Relaxed structures from a DFT study of an adatom of In on free-standing monolayer 1T-PtSe2

They can include metastable forms and reference structures, such as a clean host or a free molecule. Learned potentials proposed many of the starting structures, and made any amorphous part.

A slab (InPt25Se50, charge +1), relaxed in r2SCAN+rVV10:
76
Lattice="18.4222 0 0 -9.2111 15.9541 0 0 0 19" pbc="T T F"
Se 7.365 4.252 7.047
Se 11.059 4.252 7.046
Se 9.212 7.452 7.047
Se 1.839 1.061 7.097
Se 5.513 1.053 7.079
Se 9.212 1.057 7.057
Se 12.911 1.053 7.078
Se 16.586 1.061 7.096
Se 3.668 4.248 7.079
Se 14.756 4.248 7.078
Se 0.001 4.251 7.094
Se -1.835 7.447 7.078
Se 1.837 7.447 7.078
Se 5.521 7.45 7.057
Se 12.903 7.45 7.057
Se -3.68 10.642 7.079
Se 0.001 10.637 7.083
Se 3.682 10.642 7.078
Se 7.367 10.656 7.078
Se 11.057 10.656 7.079
Se -5.53 13.83 7.095
Se -1.844 13.822 7.079
Se 1.846 13.822 7.079
Se 5.532 13.83 7.095
Se 9.212 13.833 7.097
Pt 0.001 0.001 8.424
Pt 3.697 0.01 8.422
Pt 7.372 0.002 8.392
Pt 11.052 0.002 8.392
Pt 14.728 0.01 8.421
Pt 1.856 3.197 8.422
Pt 5.532 3.194 8.386
Pt 9.212 3.193 8.372
Pt 12.892 3.194 8.385
Pt 16.568 3.197 8.421
Pt -3.686 6.384 8.391
Pt 0.001 6.384 8.411
Pt 3.687 6.384 8.392
Pt 7.37 6.382 8.372
Pt 11.053 6.382 8.371
Pt -5.526 9.571 8.392
Pt -1.841 9.573 8.404
Pt 1.843 9.573 8.404
Pt 5.527 9.571 8.392
Pt 9.212 9.568 8.386
Pt -3.682 12.763 8.412
Pt 0.001 12.764 8.405
Pt 3.684 12.763 8.411
Pt 7.372 12.75 8.422
Pt 11.052 12.75 8.423
Se 3.706 2.14 9.74
Se 7.377 2.137 9.707
Se 11.048 2.137 9.706
Se 14.719 2.14 9.739
Se -1.851 5.328 9.734
Se 1.853 5.328 9.735
Se 5.539 5.32 9.706
Se 9.212 5.319 9.694
Se 12.885 5.32 9.706
Se -3.691 8.505 9.717
Se 0.001 8.511 9.731
Se 3.693 8.505 9.718
Se 7.374 8.5 9.706
Se 11.05 8.499 9.706
Se -5.522 11.687 9.736
Se -1.84 11.7 9.731
Se 1.842 11.7 9.731
Se 5.525 11.687 9.735
Se 9.212 11.677 9.74
Se -3.671 14.895 9.735
Se 0.001 14.9 9.718
Se 3.673 14.896 9.734
Se 0.001 2.145 9.756
Se -7.352 14.883 9.757
Se 7.355 14.883 9.756
In 0.002 0 11.954

A slab (InPt25Se50, charge +1), relaxed in r2SCAN+rVV10:
76
Lattice="18.4222 0 0 -9.2111 15.9541 0 0 0 19" pbc="T T F"
Se 5.512 1.055 7.046
Se 9.211 1.061 7.023
Se 12.911 1.055 7.045
Se 3.676 4.255 7.042
Se 7.366 4.256 7.023
Se 11.057 4.256 7.023
Se 14.747 4.255 7.041
Se 5.522 7.453 7.042
Se 9.212 7.463 7.045
Se 12.901 7.452 7.041
Se -1.846 13.82 7.042
Se 1.846 13.82 7.042
Se 1.835 1.062 7.059
Se 16.59 1.061 7.057
Se 0.001 4.254 7.054
Se -1.839 7.447 7.051
Se 1.84 7.447 7.051
Se -3.684 10.637 7.054
Se 0.001 10.634 7.051
Se 3.685 10.636 7.053
Se 7.367 10.644 7.057
Se 11.056 10.644 7.057
Se -5.531 13.821 7.058
Se 5.534 13.821 7.058
Se 9.211 13.827 7.053
Pt 9.212 3.191 8.345
Pt 0.001 0.004 8.388
Pt 3.698 0.007 8.384
Pt 7.372 0.002 8.356
Pt 11.052 0.002 8.356
Pt 14.726 0.007 8.382
Pt -1.843 3.193 8.377
Pt 1.845 3.194 8.378
Pt 5.53 3.192 8.356
Pt 12.894 3.192 8.355
Pt -3.684 6.382 8.368
Pt 0.001 6.383 8.377
Pt 3.685 6.382 8.369
Pt 7.369 6.379 8.355
Pt 11.054 6.379 8.355
Pt -5.525 9.57 8.377
Pt -1.841 9.572 8.376
Pt 1.842 9.573 8.377
Pt 5.526 9.57 8.378
Pt 9.212 9.558 8.382
Pt -7.364 12.761 8.387
Pt -3.681 12.764 8.379
Pt 0.001 12.764 8.369
Pt 3.682 12.764 8.377
Pt 7.366 12.761 8.388
Se 0 2.134 9.711
Se 3.697 2.136 9.698
Se 7.376 2.131 9.678
Se 11.048 2.131 9.677
Se 14.727 2.136 9.697
Se -1.846 5.318 9.698
Se 1.847 5.319 9.699
Se 5.535 5.314 9.68
Se 9.211 5.311 9.677
Se 12.888 5.314 9.68
Se -3.685 8.505 9.698
Se 0 8.509 9.701
Se 3.686 8.505 9.698
Se 7.368 8.495 9.697
Se 11.056 8.495 9.696
Se -5.521 11.696 9.71
Se -1.839 11.703 9.699
Se 1.84 11.704 9.698
Se 5.522 11.697 9.711
Se 9.212 11.698 9.715
Se -7.367 14.89 9.716
Se -3.67 14.896 9.698
Se 0.001 14.9 9.681
Se 3.672 14.896 9.697
Se 7.368 14.891 9.715
In 9.217 13.832 11.977

A slab (InPt25Se50, net moment 1 μB), relaxed in r2SCAN+rVV10:
76
Lattice="18.4222 0 0 -9.2111 15.9541 0 0 0 19" pbc="T T F"
Se 1.826 1.052 7.141
Se 5.549 1.087 7.075
Se 9.213 1.067 7.079
Se 12.862 1.093 7.067
Se 16.604 1.051 7.139
Se 0.003 4.24 7.137
Se 3.671 4.25 7.115
Se 7.367 4.256 7.079
Se 11.057 4.256 7.076
Se 14.753 4.25 7.112
Se -1.833 7.441 7.113
Se 1.838 7.441 7.115
Se 9.212 7.448 7.083
Se 5.524 7.451 7.101
Se 12.901 7.45 7.098
Se -3.681 10.637 7.11
Se 0.003 10.633 7.11
Se 3.686 10.637 7.113
Se 7.374 10.656 7.127
Se 11.051 10.653 7.125
Se -5.532 13.829 7.135
Se -1.846 13.824 7.104
Se 1.852 13.824 7.104
Se 5.541 13.827 7.139
Se 9.212 13.834 7.152
Pt 3.712 0.008 8.443
Pt 7.366 0.004 8.414
Pt 11.058 0.004 8.413
Pt 14.717 0.01 8.438
Pt 5.536 3.198 8.419
Pt 9.213 3.195 8.402
Pt 12.888 3.198 8.416
Pt -3.684 6.382 8.428
Pt 0.002 6.377 8.447
Pt 3.688 6.382 8.432
Pt 7.371 6.385 8.413
Pt 11.054 6.385 8.412
Pt -5.524 9.572 8.433
Pt -1.839 9.571 8.435
Pt 1.844 9.572 8.437
Pt 5.529 9.573 8.436
Pt 9.213 9.564 8.436
Pt -3.679 12.761 8.441
Pt 0.003 12.766 8.426
Pt 3.685 12.763 8.442
Pt 0.001 0.002 8.483
Pt 1.857 3.187 8.462
Pt 16.568 3.188 8.459
Pt 7.375 12.753 8.474
Pt 11.054 12.753 8.469
Se 7.378 2.132 9.731
Se 11.048 2.133 9.73
Se 5.537 5.319 9.749
Se 9.213 5.32 9.729
Se 12.889 5.32 9.746
Se 0.002 14.899 9.74
Se 0.001 2.147 9.809
Se 3.718 2.13 9.765
Se 14.707 2.13 9.759
Se -1.851 5.325 9.77
Se 1.854 5.324 9.772
Se -3.686 8.506 9.753
Se 0.002 8.509 9.763
Se 3.69 8.507 9.756
Se 7.373 8.503 9.755
Se 11.056 8.503 9.755
Se -5.516 11.689 9.773
Se -1.834 11.7 9.757
Se 1.838 11.701 9.758
Se 5.521 11.69 9.776
Se 9.217 11.688 9.795
Se -7.37 14.867 9.825
Se -3.662 14.892 9.761
Se 3.666 14.897 9.756
Se 7.383 14.863 9.834
In 9.221 15.761 11.933

A slab (InPt25Se50, net moment 1 μB), relaxed in r2SCAN+rVV10:
76
Lattice="18.4222 0 0 -9.2111 15.9541 0 0 0 19" pbc="T T F"
Se 16.482 1.121 7.147
Se 5.51 1.054 7.199
Se 9.211 1.07 7.156
Se 12.903 1.061 7.176
Se 0 4.244 7.204
Se 3.672 4.243 7.194
Se 7.36 4.255 7.166
Se 11.05 4.258 7.156
Se 14.744 4.251 7.176
Se -1.84 7.447 7.187
Se 1.839 7.443 7.183
Se 5.524 7.448 7.169
Se 12.891 7.444 7.157
Se 9.207 7.455 7.167
Se -3.682 10.641 7.2
Se 0.001 10.636 7.188
Se 3.686 10.642 7.184
Se 7.374 10.654 7.195
Se 11.054 10.656 7.199
Se -5.53 13.829 7.239
Se -1.845 13.823 7.2
Se 1.843 13.826 7.187
Se 5.537 13.833 7.205
Se 1.843 1.034 7.26
Se 9.238 13.842 7.26
Pt 7.381 0.002 8.508
Pt 11.043 0.003 8.498
Pt 14.717 0.018 8.522
Pt 1.855 3.193 8.538
Pt 5.53 3.192 8.509
Pt 9.208 3.195 8.485
Pt 12.886 3.198 8.488
Pt 16.555 3.201 8.522
Pt -0.001 6.382 8.515
Pt 3.686 6.382 8.503
Pt 7.368 6.383 8.49
Pt 11.049 6.384 8.485
Pt 14.73 6.391 8.499
Pt -5.521 9.563 8.509
Pt -1.839 9.572 8.516
Pt 1.845 9.572 8.509
Pt 5.528 9.573 8.503
Pt 9.213 9.571 8.51
Pt -3.678 12.76 8.54
Pt 0.003 12.762 8.515
Pt 3.685 12.766 8.515
Pt 7.374 12.753 8.538
Pt 0.002 0 8.571
Pt 3.703 0.004 8.567
Pt 11.06 12.747 8.568
Se 7.379 2.133 9.822
Se 11.044 2.135 9.81
Se 14.71 2.144 9.838
Se -1.852 5.334 9.844
Se 1.849 5.334 9.843
Se 5.534 5.323 9.824
Se 9.209 5.32 9.813
Se 12.885 5.324 9.811
Se -3.682 8.51 9.839
Se 0.005 8.508 9.835
Se 3.691 8.506 9.826
Se 7.369 8.502 9.825
Se 11.055 8.498 9.823
Se -1.83 11.694 9.848
Se 1.846 11.697 9.835
Se 5.517 11.688 9.844
Se 0.001 14.89 9.838
Se 3.667 14.893 9.844
Se 3.701 2.143 9.865
Se -0.02 2.171 9.862
Se -5.509 11.675 9.867
Se 9.206 11.679 9.866
Se -3.653 14.889 9.867
Se 7.322 14.887 9.862
Se -7.162 14.772 10.028
In -9.14 15.914 11.853

A slab (InPt25Se50, net moment 1 μB), relaxed in r2SCAN+rVV10:
76
Lattice="18.4222 0 0 -9.2111 15.9541 0 0 0 19" pbc="T T F"
Se 3.707 4.268 7.032
Se 7.369 4.256 7.035
Se 11.026 4.272 7.025
Se 5.528 7.446 7.037
Se 9.211 7.446 7.035
Se 7.37 10.613 7.032
Se 1.838 1.062 7.073
Se 5.524 1.059 7.057
Se 9.219 1.058 7.058
Se 12.906 1.061 7.076
Se 16.582 1.063 7.065
Se 14.746 4.248 7.076
Se -0.005 4.25 7.073
Se -1.84 7.445 7.068
Se 1.836 7.444 7.059
Se 12.905 7.444 7.058
Se -3.68 10.637 7.064
Se -0.001 10.637 7.065
Se 3.683 10.643 7.058
Se 11.058 10.643 7.057
Se -5.524 13.827 7.065
Se -1.84 13.824 7.064
Se 1.845 13.827 7.067
Se 5.529 13.835 7.072
Se 9.212 13.834 7.073
Pt 0.004 -0.001 8.399
Pt 3.688 0.001 8.39
Pt 7.371 0.001 8.381
Pt 11.054 0.001 8.392
Pt -1.838 3.192 8.401
Pt 1.863 3.202 8.387
Pt 5.527 3.193 8.37
Pt 9.213 3.193 8.368
Pt 12.876 3.203 8.386
Pt -3.685 6.382 8.393
Pt 0.004 6.382 8.393
Pt 3.687 6.381 8.37
Pt 7.37 6.382 8.361
Pt 11.054 6.381 8.369
Pt -5.526 9.572 8.382
Pt -1.841 9.572 8.391
Pt 1.845 9.572 8.383
Pt 5.53 9.572 8.37
Pt 9.211 9.573 8.369
Pt 7.371 12.741 8.387
Pt -7.367 12.762 8.39
Pt -3.683 12.763 8.389
Pt 0.002 12.764 8.39
Pt 3.687 12.761 8.392
Pt 5.528 15.952 8.401
Se -0.026 2.11 9.743
Se 3.697 2.133 9.708
Se 7.371 2.134 9.698
Se 11.043 2.136 9.706
Se 14.777 2.106 9.749
Se -1.84 5.321 9.722
Se 1.856 5.323 9.708
Se 5.532 5.32 9.689
Se 9.21 5.32 9.687
Se 12.884 5.324 9.706
Se -3.687 8.51 9.712
Se 0.005 8.51 9.712
Se 3.692 8.506 9.699
Se 7.371 8.505 9.688
Se 11.049 8.506 9.698
Se -5.526 11.696 9.711
Se -1.841 11.7 9.715
Se 1.845 11.696 9.712
Se 5.53 11.687 9.707
Se 9.214 11.687 9.707
Se -7.363 14.888 9.72
Se -3.68 14.894 9.711
Se -0.002 14.893 9.712
Se 3.684 14.889 9.722
Se 7.373 14.921 9.741
In 16.571 1.064 11.975

A slab (InPt25Se50, net moment 1 μB), relaxed in r2SCAN+rVV10:
76
Lattice="18.4222 0 0 -9.2111 15.9541 0 0 0 19" pbc="T T F"
Se 5.509 1.057 7.129
Se 9.208 1.058 7.105
Se 12.905 1.054 7.118
Se 16.599 1.052 7.142
Se 0.003 4.246 7.138
Se 3.671 4.242 7.127
Se 7.367 4.253 7.087
Se 11.053 4.252 7.085
Se 14.698 4.266 7.076
Se -1.838 7.441 7.109
Se 1.84 7.446 7.115
Se 5.52 7.446 7.103
Se 9.209 7.446 7.084
Se 12.892 7.443 7.087
Se -3.686 10.643 7.11
Se 0.002 10.638 7.116
Se 3.684 10.644 7.117
Se 7.365 10.649 7.117
Se 11.045 10.598 7.077
Se -5.533 13.834 7.139
Se -1.843 13.825 7.116
Se 1.848 13.823 7.118
Se 5.538 13.834 7.14
Se 9.211 13.85 7.142
Se 1.836 1.06 7.15
Pt 7.368 0 8.438
Pt 11.052 0.001 8.435
Pt 5.534 3.195 8.439
Pt 9.207 3.19 8.419
Pt 12.884 3.194 8.424
Pt 16.56 3.206 8.442
Pt -0.001 6.385 8.445
Pt 3.684 6.381 8.437
Pt 7.366 6.379 8.418
Pt 11.049 6.379 8.411
Pt 14.736 6.376 8.42
Pt -1.845 9.571 8.432
Pt 1.842 9.574 8.44
Pt 5.526 9.571 8.434
Pt 9.208 9.561 8.423
Pt 12.889 9.574 8.421
Pt 11.056 12.737 8.443
Pt -3.683 12.762 8.446
Pt 0.001 12.763 8.441
Pt 3.691 0.007 8.472
Pt 14.734 0.013 8.463
Pt 18.42 -0.001 8.482
Pt 1.851 3.194 8.47
Pt 3.687 12.765 8.451
Pt 7.378 12.753 8.462
Se 9.208 5.317 9.736
Se 12.887 5.321 9.739
Se -3.692 8.505 9.747
Se 11.051 8.5 9.738
Se 0.026 2.132 9.828
Se 3.692 2.133 9.795
Se 7.371 2.13 9.76
Se 11.047 2.133 9.754
Se 14.72 2.153 9.766
Se -1.855 5.333 9.762
Se 1.846 5.329 9.776
Se 5.531 5.32 9.758
Se -0.004 8.513 9.762
Se 3.688 8.506 9.757
Se 7.37 8.501 9.752
Se -5.521 11.682 9.764
Se -1.841 11.694 9.763
Se 1.842 11.699 9.768
Se 5.526 11.687 9.774
Se 9.224 11.671 9.765
Se -7.352 14.91 9.829
Se -3.673 14.889 9.777
Se 0 14.894 9.759
Se 3.674 14.896 9.775
Se 7.352 14.88 9.811
In 0.164 0.103 11.924

A slab (InPt25Se50, charge +1), relaxed in HSE06:
76
Lattice="18.4601 0 0 -9.23 15.9869 0 0 0 19" pbc="T T F"
Se 9.23 1.057 7.034
Se 7.379 4.26 7.021
Se 11.082 4.26 7.021
Se 5.531 7.465 7.033
Se 9.231 7.467 7.021
Se 12.93 7.465 7.033
Se 1.844 1.064 7.07
Se 5.523 1.053 7.056
Se 12.938 1.053 7.055
Se 16.618 1.064 7.07
Se 0.001 4.258 7.073
Se 3.673 4.256 7.055
Se 14.788 4.256 7.055
Se -1.838 7.462 7.057
Se 1.84 7.462 7.057
Se -3.687 10.664 7.057
Se 0 10.658 7.062
Se 3.688 10.663 7.057
Se 7.381 10.678 7.055
Se 11.08 10.679 7.056
Se -1.848 13.849 7.057
Se 1.849 13.849 7.057
Se -5.542 13.858 7.074
Se 5.543 13.858 7.073
Se 9.23 13.859 7.07
Pt 7.387 0.001 8.348
Pt 11.074 0.001 8.348
Pt 5.543 3.2 8.339
Pt 9.231 3.198 8.324
Pt 12.918 3.2 8.339
Pt -3.693 6.396 8.347
Pt 3.694 6.396 8.348
Pt 7.385 6.394 8.324
Pt 11.076 6.394 8.324
Pt -5.537 9.59 8.348
Pt 5.538 9.59 8.348
Pt 9.231 9.587 8.339
Pt 0 0 8.373
Pt 3.702 0.008 8.379
Pt 14.759 0.008 8.378
Pt 1.858 3.201 8.378
Pt 16.603 3.201 8.378
Pt 0 6.396 8.368
Pt -1.845 9.592 8.362
Pt 1.846 9.592 8.361
Pt -3.69 12.789 8.369
Pt 0 12.789 8.362
Pt 3.691 12.789 8.368
Pt 7.387 12.777 8.378
Pt 11.074 12.777 8.379
Se 7.392 2.142 9.638
Se 11.07 2.142 9.638
Se 5.551 5.33 9.638
Se 9.231 5.329 9.624
Se 12.91 5.33 9.638
Se 7.39 8.515 9.638
Se 11.071 8.515 9.638
Se 0 2.14 9.688
Se 3.713 2.144 9.671
Se 14.748 2.144 9.671
Se -1.856 5.337 9.668
Se 1.857 5.337 9.668
Se -3.7 8.521 9.651
Se 0.001 8.527 9.666
Se 3.701 8.522 9.651
Se -5.536 11.711 9.669
Se -1.845 11.723 9.666
Se 1.846 11.723 9.666
Se 5.537 11.711 9.668
Se 9.23 11.699 9.671
Se -7.377 14.918 9.689
Se -3.68 14.926 9.669
Se 0.001 14.931 9.652
Se 3.681 14.926 9.668
Se 7.378 14.917 9.688
In -0.001 0.001 11.979

A slab (InPt25Se50, charge +1), relaxed in HSE06:
76
Lattice="18.4601 0 0 -9.23 15.9869 0 0 0 19" pbc="T T F"
Se 1.839 1.063 7.026
Se 5.519 1.055 7.013
Se 9.23 1.062 6.988
Se 12.942 1.055 7.013
Se 16.623 1.063 7.026
Se 0.001 4.263 7.022
Se 3.683 4.264 7.009
Se 7.381 4.265 6.988
Se 11.08 4.265 6.987
Se 14.778 4.264 7.008
Se -1.843 7.462 7.019
Se 1.844 7.462 7.019
Se 5.533 7.468 7.008
Se 9.23 7.483 7.013
Se 12.928 7.469 7.008
Se -3.692 10.658 7.022
Se 0 10.655 7.019
Se 3.693 10.658 7.022
Se 7.383 10.666 7.025
Se 11.078 10.667 7.025
Se -5.544 13.85 7.026
Se -1.85 13.847 7.008
Se 1.851 13.847 7.008
Se 5.545 13.85 7.025
Se 9.23 13.855 7.018
Pt 0 0.004 8.333
Pt 3.702 0.006 8.332
Pt 7.387 0.001 8.299
Pt 11.074 0.001 8.299
Pt 14.759 0.006 8.331
Pt -1.847 3.2 8.323
Pt 1.848 3.2 8.324
Pt 5.541 3.199 8.299
Pt 9.231 3.197 8.288
Pt 12.92 3.199 8.299
Pt -3.691 6.395 8.313
Pt 0.001 6.396 8.323
Pt 3.692 6.395 8.314
Pt 7.384 6.392 8.299
Pt 11.077 6.392 8.299
Pt -5.536 9.589 8.323
Pt -1.845 9.592 8.323
Pt 1.846 9.592 8.323
Pt 5.537 9.589 8.323
Pt 9.231 9.581 8.331
Pt -7.381 12.787 8.333
Pt -3.688 12.79 8.324
Pt 0.001 12.789 8.314
Pt 3.689 12.79 8.323
Pt 7.382 12.788 8.333
Se 0 2.137 9.633
Se 3.705 2.14 9.621
Se 7.392 2.136 9.598
Se 11.07 2.136 9.598
Se 14.756 2.14 9.62
Se -1.85 5.33 9.622
Se 1.851 5.33 9.622
Se 5.547 5.324 9.602
Se 9.231 5.321 9.598
Se 12.914 5.324 9.602
Se -3.693 8.522 9.622
Se 0.001 8.526 9.625
Se 3.694 8.522 9.622
Se 7.383 8.512 9.62
Se 11.078 8.512 9.62
Se -5.533 11.721 9.633
Se -1.842 11.727 9.622
Se 1.844 11.727 9.622
Se 5.534 11.721 9.633
Se 9.23 11.729 9.641
Se -7.389 14.918 9.641
Se -3.678 14.927 9.621
Se 0.001 14.931 9.602
Se 3.679 14.927 9.62
Se 7.39 14.918 9.641
In 9.236 13.857 12.013

A slab (InPt25Se50, net moment 1 μB), relaxed in HSE06:
76
Lattice="18.4601 0 0 -9.23 15.9869 0 0 0 19" pbc="T T F"
Se 12.807 1.131 7.011
Se 16.636 1.044 7.149
Se 1.84 1.065 7.135
Se 5.529 1.073 7.101
Se 9.212 1.071 7.075
Se 0.006 4.253 7.139
Se 3.671 4.261 7.128
Se 7.367 4.271 7.086
Se 11.061 4.276 7.067
Se 14.785 4.252 7.107
Se -1.834 7.455 7.111
Se 1.844 7.459 7.126
Se 5.527 7.47 7.115
Se 9.219 7.464 7.084
Se 12.924 7.463 7.091
Se -3.685 10.658 7.105
Se 0.008 10.653 7.114
Se 3.696 10.658 7.13
Se 7.379 10.681 7.138
Se 11.076 10.67 7.121
Se -5.538 13.857 7.128
Se -1.848 13.854 7.105
Se 1.858 13.85 7.108
Se 5.573 13.848 7.163
Se 9.232 13.85 7.155
Pt 3.713 0.007 8.431
Pt 7.379 0.003 8.398
Pt 11.063 0.011 8.381
Pt 14.74 0.017 8.402
Pt 1.853 3.196 8.449
Pt 5.539 3.203 8.406
Pt 9.223 3.204 8.376
Pt 12.901 3.209 8.375
Pt 16.6 3.192 8.434
Pt -0.001 6.392 8.43
Pt 3.691 6.397 8.425
Pt 7.381 6.398 8.399
Pt 11.07 6.4 8.386
Pt 14.766 6.392 8.399
Pt -5.533 9.587 8.404
Pt -1.842 9.589 8.412
Pt 1.847 9.593 8.427
Pt 5.539 9.595 8.431
Pt 9.234 9.584 8.413
Pt -3.685 12.786 8.417
Pt 0.004 12.792 8.407
Pt 3.696 12.795 8.43
Pt 11.083 12.773 8.442
Pt 7.405 12.772 8.478
Pt -9.219 15.98 8.457
Se 3.715 2.133 9.733
Se 7.39 2.137 9.693
Se 11.064 2.143 9.673
Se 14.719 2.14 9.692
Se -1.862 5.334 9.723
Se 1.849 5.334 9.739
Se 5.547 5.329 9.715
Se 9.231 5.331 9.686
Se 12.912 5.335 9.695
Se -3.694 8.519 9.703
Se -0.004 8.528 9.725
Se 3.695 8.525 9.728
Se 7.395 8.518 9.717
Se 11.083 8.521 9.708
Se -5.521 11.706 9.725
Se -1.84 11.722 9.712
Se 1.839 11.73 9.722
Se 5.533 11.719 9.748
Se -3.677 14.915 9.726
Se -0.004 14.927 9.702
Se 3.667 14.949 9.693
Se -0.007 2.136 9.757
Se 9.257 11.694 9.756
Se -7.353 14.902 9.751
Se 7.485 14.865 9.847
In 9.263 15.757 11.989

A slab (InPt25Se50, net moment 1 μB), relaxed in HSE06:
76
Lattice="18.4601 0 0 -9.23 15.9869 0 0 0 19" pbc="T T F"
Se 5.533 1.06 7.035
Se 9.235 1.06 7.035
Se 16.614 1.065 7.042
Se 3.715 4.277 7.009
Se 7.384 4.265 7.013
Se 11.052 4.277 7.008
Se -1.845 7.46 7.045
Se 1.839 7.459 7.035
Se 5.539 7.46 7.014
Se 9.229 7.461 7.014
Se 12.93 7.459 7.035
Se 7.384 10.634 7.01
Se -3.689 10.659 7.041
Se -0.002 10.659 7.041
Se 3.69 10.665 7.035
Se 11.079 10.665 7.035
Se -5.538 13.855 7.044
Se -1.846 13.852 7.041
Se 1.847 13.855 7.045
Se 1.839 1.063 7.053
Se 12.93 1.063 7.053
Se -0.006 4.258 7.053
Se 14.775 4.258 7.053
Se 5.539 13.863 7.052
Se 9.23 13.863 7.052
Pt 3.694 0.001 8.347
Pt 7.384 0.001 8.337
Pt 11.075 0.001 8.347
Pt 1.864 3.208 8.346
Pt 5.538 3.199 8.325
Pt 9.231 3.199 8.325
Pt 12.904 3.208 8.345
Pt -3.694 6.395 8.347
Pt 0.002 6.395 8.348
Pt 3.694 6.394 8.325
Pt 7.384 6.395 8.317
Pt 11.075 6.394 8.325
Pt -5.538 9.592 8.337
Pt -1.846 9.592 8.345
Pt 1.847 9.592 8.338
Pt 5.54 9.592 8.326
Pt 9.229 9.592 8.326
Pt -7.384 12.787 8.347
Pt -3.692 12.789 8.345
Pt 0 12.79 8.345
Pt 3.693 12.787 8.348
Pt 7.384 12.77 8.346
Pt 0.001 -0.001 8.357
Pt 14.768 -0.001 8.357
Pt -1.845 3.198 8.357
Se 3.705 2.138 9.641
Se 7.385 2.137 9.631
Se 11.064 2.139 9.641
Se 1.859 5.336 9.642
Se 5.542 5.331 9.622
Se 9.227 5.331 9.621
Se 12.91 5.336 9.641
Se -3.695 8.528 9.645
Se 0.004 8.528 9.645
Se 3.697 8.524 9.632
Se 7.384 8.523 9.622
Se 11.072 8.524 9.631
Se -5.538 11.719 9.645
Se -1.846 11.724 9.648
Se 1.846 11.72 9.645
Se 5.538 11.71 9.642
Se 9.231 11.71 9.642
Se -3.688 14.923 9.645
Se -0.004 14.923 9.645
Se -0.035 2.111 9.679
Se 14.805 2.11 9.68
Se -1.846 5.332 9.654
Se -7.38 14.919 9.654
Se 3.689 14.919 9.654
Se 7.384 14.959 9.678
In 16.616 1.068 11.992

A slab (InPt25Se50, charge -1), relaxed in r2SCAN+rVV10:
76
Lattice="18.4222 0 0 -9.2111 15.9541 0 0 0 19" pbc="T T F"
Se 5.59 1.094 7
Se 9.215 1.064 7.03
Se 12.849 1.091 7.006
Se 7.378 4.251 7.029
Se 11.055 4.252 7.031
Se 9.217 7.375 6.999
Se 1.841 1.049 7.089
Se 16.588 1.05 7.09
Se 3.679 4.248 7.058
Se 14.752 4.248 7.062
Se 0.003 4.251 7.07
Se -1.836 7.445 7.065
Se 1.843 7.445 7.062
Se 5.531 7.454 7.057
Se 12.901 7.454 7.061
Se -3.682 10.636 7.072
Se 0.004 10.632 7.065
Se 3.69 10.636 7.069
Se 7.382 10.646 7.088
Se 11.05 10.646 7.09
Se -5.536 13.827 7.09
Se -1.847 13.819 7.062
Se 1.855 13.819 7.062
Se 5.544 13.829 7.09
Se 9.217 13.824 7.085
Pt 3.718 0.017 8.388
Pt 7.369 -0.001 8.368
Pt 11.063 -0.001 8.369
Pt 14.711 0.016 8.393
Pt -1.839 3.188 8.398
Pt 1.848 3.188 8.396
Pt 5.529 3.183 8.366
Pt 9.216 3.189 8.357
Pt 12.902 3.184 8.369
Pt -3.682 6.379 8.382
Pt 0.004 6.379 8.39
Pt 3.691 6.379 8.378
Pt 7.378 6.384 8.365
Pt 11.054 6.383 8.368
Pt 9.214 9.535 8.386
Pt -5.525 9.57 8.399
Pt -1.839 9.571 8.392
Pt 1.847 9.571 8.39
Pt 5.533 9.57 8.395
Pt -7.365 12.762 8.422
Pt -3.681 12.764 8.399
Pt 0.004 12.764 8.383
Pt 3.69 12.764 8.398
Pt 7.375 12.761 8.419
Pt -9.206 15.951 8.42
Se 0.005 2.132 9.729
Se 3.701 2.131 9.709
Se 7.374 2.126 9.68
Se 11.057 2.126 9.682
Se 14.73 2.131 9.714
Se -1.842 5.32 9.713
Se 1.852 5.32 9.711
Se 5.537 5.313 9.696
Se 9.215 5.315 9.68
Se 12.894 5.313 9.701
Se -3.679 8.501 9.715
Se 0.005 8.507 9.715
Se 3.688 8.5 9.711
Se 7.375 8.493 9.707
Se 11.054 8.492 9.708
Se -5.517 11.695 9.731
Se -1.833 11.7 9.715
Se 1.842 11.699 9.713
Se 5.526 11.694 9.728
Se -3.669 14.899 9.709
Se 0.004 14.895 9.701
Se 3.677 14.896 9.714
Se 9.216 11.782 9.789
Se -7.434 14.847 9.788
Se 7.439 14.85 9.781
In 9.197 13.834 12.001
